Relaxed surfaces of LaTcGaO5 (Pbam)

Miller indices refer to the conventional cell with roughly a = 7.7 Å, b = 8.8 Å, c = 5.8 Å. A slab's termination, or an adsorbate's site, needn't be the most stable one. Unless it was free, the lattice is the bulk crystal's, which may come from another functional.

A (201) slab (16 Ga, 16 La, 80 O and 16 Tc atoms), relaxed in r2SCAN:
128
Lattice="8.8646 0 0 0 13.8471 0 0 0 28.2016" pbc="T T F"
O 2.626 6.151 7.886
O 1.806 13.075 7.886
O 8.203 0.781 8.117
O 5.094 7.705 8.117
O 4.011 4.007 8.644
O 0.137 5.804 8.634
O 0.421 10.931 8.644
O 4.295 12.728 8.634
La 1.65 3.959 8.66
Tc 4.442 5.947 8.663
La 2.782 10.883 8.66
Tc 8.855 12.87 8.663
Ga 3.065 0.268 8.786
Ga 1.367 7.192 8.786
O 6.249 5.344 9.15
O 7.048 12.268 9.15
O 1.867 1.591 9.389
O 2.565 8.514 9.389
O 8.383 3.083 9.827
Ga 7.623 6.466 9.791
O 4.913 10.007 9.827
Ga 5.674 13.39 9.791
O 4.422 1.099 9.855
Tc 8.825 1.079 9.916
La 5.895 3.058 9.904
O 0.01 8.023 9.855
Tc 4.472 8.003 9.916
La 7.402 9.982 9.904
O 3.687 6.209 10.413
O 0.746 13.133 10.413
O 6.969 0.756 10.618
O 6.328 7.68 10.618
O 1.857 4.003 11.048
O 2.575 10.926 11.048
O 8.173 5.519 11.351
O 5.124 12.443 11.351
Tc 8.837 3.682 11.736
Tc 4.46 10.605 11.736
O 0.443 1.721 11.839
La 2.888 1.693 11.823
O 4.409 3.631 11.777
La 1.544 8.616 11.823
O 3.989 8.644 11.839
O 0.024 10.554 11.777
Ga 3.183 5.133 11.873
Ga 1.249 12.056 11.873
O 6.981 3.154 12.275
O 6.315 10.078 12.275
O 1.858 6.257 12.666
O 2.574 13.181 12.666
O 4.885 0.798 13.109
La 7.342 0.763 13.104
Ga 5.666 4.246 13.142
La 5.955 7.686 13.104
O 8.411 7.722 13.109
Ga 7.631 11.169 13.142
O 4.429 5.739 13.222
Tc 8.858 5.733 13.191
O 0.003 12.662 13.222
Tc 4.438 12.656 13.191
O 0.681 3.91 13.585
O 3.752 10.834 13.585
O 7.003 5.402 13.891
O 6.294 12.325 13.891
O 2.571 1.732 14.31
O 1.862 8.656 14.31
O 5.113 3.224 14.616
O 8.184 10.147 14.616
Tc 4.426 1.401 15.009
O 8.861 1.395 14.979
Tc 0.006 8.325 15.009
O 4.435 8.319 14.979
Ga 1.234 2.888 15.059
O 0.453 6.335 15.091
La 2.91 6.371 15.097
Ga 3.199 9.812 15.059
La 1.522 13.295 15.097
O 3.979 13.259 15.091
O 6.291 0.877 15.535
O 7.006 7.8 15.535
O 2.549 3.98 15.926
O 1.883 10.903 15.926
Ga 7.616 2.001 16.328
Ga 5.681 8.925 16.328
O 8.841 3.503 16.424
O 4.876 5.413 16.361
La 7.321 5.441 16.378
O 4.456 10.427 16.424
O 8.421 12.337 16.361
La 5.976 12.365 16.378
Tc 4.404 3.452 16.465
Tc 0.028 10.376 16.465
O 3.74 1.615 16.849
O 0.692 8.538 16.849
O 6.289 3.131 17.152
O 7.008 10.055 17.152
O 2.537 6.378 17.583
O 1.895 13.301 17.583
O 8.12 0.925 17.788
O 5.177 7.849 17.788
La 1.463 4.075 18.297
O 8.854 6.035 18.347
Tc 4.393 6.055 18.285
La 2.969 10.999 18.297
Tc 0.04 12.978 18.285
O 4.442 12.958 18.347
Ga 3.191 0.667 18.41
O 3.951 4.051 18.374
Ga 1.241 7.591 18.41
O 0.481 10.975 18.374
O 6.299 5.544 18.812
O 6.997 12.467 18.812
O 1.817 1.79 19.051
O 2.615 8.713 19.051
Ga 7.497 6.866 19.416
Ga 5.8 13.79 19.416
Tc 0.01 1.187 19.538
La 6.083 3.175 19.541
Tc 4.422 8.11 19.538
La 7.214 10.098 19.541
O 4.57 1.33 19.566
O 8.444 3.126 19.557
O 8.727 8.254 19.566
O 4.853 10.05 19.557
O 3.771 6.352 20.083
O 0.661 13.276 20.083
O 7.059 0.983 20.315
O 6.238 7.907 20.315

A (100) slab (8 Ga, 8 La, 40 O and 8 Tc atoms), relaxed in r2SCAN:
64
Lattice="5.6744 0 0 0 8.8646 0 0 0 30.3089" pbc="T T F"
O 2.837 0.667 7.841
O 0 0.518 8.045
La 0 2.754 8.279
O 1.459 6.971 8.633
O 4.216 6.971 8.633
Ga 2.837 5.772 8.653
O 1.575 4.381 9.043
O 4.099 4.381 9.043
Tc 1.605 8.849 9.193
Tc 4.07 8.849 9.193
O 1.436 1.894 9.981
O 4.238 1.894 9.981
Ga 2.837 3.168 9.966
La 0 6.017 10.366
O 0 8.426 10.442
O 2.837 8.248 10.636
O 2.837 3.846 11.71
O 0 3.973 11.933
La 0 1.478 12.04
O 1.452 6.299 12.421
O 4.223 6.299 12.421
Ga 2.837 7.631 12.395
Tc 1.579 4.44 13.138
Tc 4.096 4.44 13.138
O 1.561 8.846 13.225
O 4.114 8.845 13.225
O 1.463 2.572 13.883
O 4.211 2.572 13.883
Ga 2.837 1.233 13.984
O 0 4.875 14.353
La 0 7.33 14.358
O 2.837 5.12 14.525
O 2.837 0.688 15.784
O 0 0.443 15.955
La 0 2.897 15.951
Ga 2.837 5.665 16.325
O 1.463 7.004 16.426
O 4.211 7.004 16.426
O 1.561 4.413 17.084
O 4.114 4.413 17.084
Tc 1.579 0.008 17.171
Tc 4.096 0.008 17.171
O 1.452 1.867 17.888
O 4.223 1.867 17.888
Ga 2.837 3.198 17.914
La 0 5.91 18.269
O 0 8.405 18.376
O 2.837 8.278 18.599
O 2.837 3.815 19.672
La 0 1.585 19.943
O 0 3.994 19.867
O 1.436 6.327 20.328
O 4.238 6.327 20.328
Ga 2.837 7.6 20.343
Tc 1.605 4.417 21.116
Tc 4.07 4.417 21.116
O 1.575 8.813 21.266
O 4.099 8.813 21.266
Ga 2.837 1.34 21.655
O 1.459 2.539 21.676
O 4.216 2.539 21.676
La 0 7.187 22.03
O 0 4.95 22.264
O 2.837 5.1 22.468

A (101) slab (12 Ga, 12 La, 60 O and 12 Tc atoms), relaxed in r2SCAN:
96
Lattice="8.8646 0 0 0 9.7544 0 0 0 28.5689" pbc="T T F"
O 1.285 0.051 7.438
Ga 5.053 7.569 7.414
O 7.224 8.739 8.05
O 3.967 2.428 8.16
La 1.588 2.509 8.169
O 2.624 4.73 8.156
O 0.713 7.246 8.165
Tc 0.07 8.959 8.368
O 4.464 8.963 8.604
O 0.117 4.214 8.708
Tc 4.405 4.22 8.8
La 5.84 1.089 8.949
O 5.088 6.096 8.908
O 8.38 1.183 8.976
O 6.229 3.505 9.055
Ga 1.243 5.698 9.115
Ga 7.627 4.346 10.023
O 0.421 8.899 10.235
La 3.013 8.818 10.331
O 1.857 1.527 10.369
O 2.561 6.373 10.38
O 3.696 3.845 10.544
Tc 4.43 5.698 10.711
O 8.818 5.808 10.668
Tc 8.822 1.066 10.919
O 4.427 0.984 10.952
O 6.989 0.307 11.207
O 8.182 2.904 11.188
O 6.302 5.166 11.24
O 4.917 7.592 11.32
La 7.323 7.488 11.398
Ga 3.181 2.329 11.543
Ga 5.683 1.072 12.426
La 1.52 5.635 12.6
O 0.653 0.586 12.739
O 1.86 3.115 12.673
O 3.965 5.624 12.729
O 2.577 8.047 12.726
O 4.43 2.446 13.027
Tc 8.858 2.452 12.998
Tc 4.427 7.511 13.291
O 8.858 7.504 13.253
O 7.009 1.901 13.528
O 5.142 9.359 13.462
La 5.953 4.298 13.585
O 8.417 4.357 13.59
O 6.302 6.827 13.622
Ga 1.241 8.904 13.796
Ga 7.632 7.6 14.778
O 0.456 2.393 14.984
La 2.92 2.452 14.989
O 1.864 4.849 15.046
O 2.571 9.678 14.952
O 3.731 7.145 15.112
O 0.015 9 15.321
Tc 4.446 8.994 15.283
O 4.443 4.305 15.547
Tc 0.015 4.298 15.576
O 4.908 1.126 15.845
O 8.221 6.164 15.835
O 6.296 8.457 15.848
O 7.013 3.636 15.901
La 7.353 1.116 15.974
Ga 3.19 5.679 16.148
Ga 5.692 4.421 17.031
La 1.55 9.016 17.176
O 2.571 1.584 17.334
O 3.956 8.913 17.255
O 0.691 3.846 17.386
O 1.884 6.443 17.367
O 4.446 5.766 17.623
Tc 0.051 5.684 17.655
O 0.055 0.942 17.906
Tc 4.443 1.052 17.863
O 5.177 2.905 18.03
O 6.312 0.377 18.194
O 7.016 5.223 18.205
La 5.86 7.686 18.243
O 8.452 7.606 18.339
Ga 1.246 2.404 18.551
Ga 7.63 1.052 19.459
O 2.644 3.245 19.519
O 0.492 5.567 19.598
La 3.033 5.661 19.625
O 3.785 0.654 19.667
Tc 4.468 2.53 19.775
O 8.756 2.536 19.866
O 4.409 7.541 19.969
Tc 8.802 7.546 20.206
O 6.25 2.02 20.418
La 7.285 4.241 20.406
O 4.905 4.322 20.414
O 8.159 9.258 20.409
O 1.648 7.765 20.526
O 7.588 6.699 21.136
Ga 3.823 8.935 21.162
